Relaxed crystal structures

Co6Al19 (C2/m), relaxed in r2SCAN:
{"group": "C2/m", "cell": {"a": 15.042, "b": 8.053, "c": 12.328, "beta": 108.42}, "sites": [["Co", "4i", 0.081, 0, 0.3804], ["Co", "4i", 0.091, 0, 0.9842], ["Co", "4i", 0.3919, 0, 0.6319], ["Co", "4i", 0.4002, 0, 0.9836], ["Co", "8j", 0.1749, 0.224, 0.7198], ["Al", "4g", 0, 0.2493, 0], ["Al", "4i", 0.0666, 0, 0.1733], ["Al", "4i", 0.0778, 0, 0.5797], ["Al", "4i", 0.0895, 0, 0.7847], ["Al", "4i", 0.2337, 0, 0.5215], ["Al", "4i", 0.2431, 0, 0.9733], ["Al", "4i", 0.2888, 0, 0.7633], ["Al", "4i", 0.3215, 0, 0.2728], ["Al", "4i", 0.4733, 0, 0.8315], ["Al", "8j", 0.0074, 0.2784, 0.6688], ["Al", "8j", 0.1295, 0.2847, 0.8907], ["Al", "8j", 0.1291, 0.3039, 0.523], ["Al", "8j", 0.1781, 0.2235, 0.3361], ["Al", "8j", 0.1852, 0.2221, 0.1136]]}

CeCoAl (C2/m), relaxed in r2SCAN:
{"group": "C2/m", "cell": {"a": 11.315, "b": 4.468, "c": 4.678, "beta": 110.86}, "sites": [["Ce", "4i", 0.1316, 0, 0.3602], ["Co", "4i", 0.1851, 0, 0.8419], ["Al", "4i", 0.4154, 0, 0.1689]]}

CoRh3Al10 (P63/mmc), relaxed in r2SCAN:
{"group": "P6_3/mmc", "cell": {"a": 7.802, "c": 7.769}, "sites": [["Co", "2c", "1/3", "2/3", 0.25], ["Rh", "6h", 0.8704, 0.7408, 0.25], ["Al", "2a", 0, 0, 0], ["Al", "6h", 0.5251, 0.0502, 0.25], ["Al", "12k", 0.1973, 0.3946, 0.0606]]}
